Relaxed structures from a DFT study of the aqueous oxidation of the Si-Si bond of Si(OH)3-SiH3 (a cluster model of silicon) by ClO⁻; 3 further explicit waters, one-step oxidation

They can include metastable forms and fragments. Learned potentials proposed many of the starting structures.

The reactants' complex (1 Cl, 12 H, 7 O and 2 Si atoms, charge -1, singlet), relaxed in B3LYP-D4 in a continuum of water:
22
pbc="F F F"
O -1.08 -1.798 0.914
Si 0.26 -1.432 0.035
O 1.272 -0.556 1
O -0.076 -0.591 -1.331
Si 1.207 -3.482 -0.586
O 0.034 2.002 -1.221
Cl 0.007 2.668 -2.785
O -2.265 2.267 0.041
O -2.409 0.319 1.925
O 2.419 1.602 -0.177
H -1.584 -1.034 1.311
H 1.769 0.205 0.599
H -0.05 0.423 -1.318
H 2.47 -3.265 -1.345
H 0.289 -4.273 -1.451
H 1.533 -4.312 0.607
H -1.392 2.219 -0.453
H -2.295 3.157 0.42
H -1.947 0.647 2.712
H -2.34 1.055 1.26
H 1.555 1.872 -0.609
H 2.624 2.308 0.454

The products' complex (1 Cl, 12 H, 7 O and 2 Si atoms, charge -1, singlet), relaxed in B3LYP-D4 in a continuum of water:
22
pbc="F F F"
O -1.212 -0.754 0.698
Si -1.116 0.298 -0.549
O -0.123 1.556 -0.225
O -0.692 -0.446 -1.946
Si -4.189 0.82 -0.342
O -2.602 0.917 -0.767
Cl 2.091 -1.822 -1.783
O 1.101 -2.001 1.241
O 2.59 0.135 2.197
O 2.529 0.952 -0.441
H -0.38 -1.242 0.951
H 0.852 1.41 -0.314
H 0.181 -0.909 -1.965
H -4.345 1.081 1.109
H -4.721 -0.528 -0.659
H -4.927 1.843 -1.116
H 1.655 -1.3 1.663
H 1.466 -2.074 0.331
H 2.699 0.511 1.293
H 3.487 -0.092 2.485
H 2.522 0.102 -0.948
H 3.135 1.542 -0.916
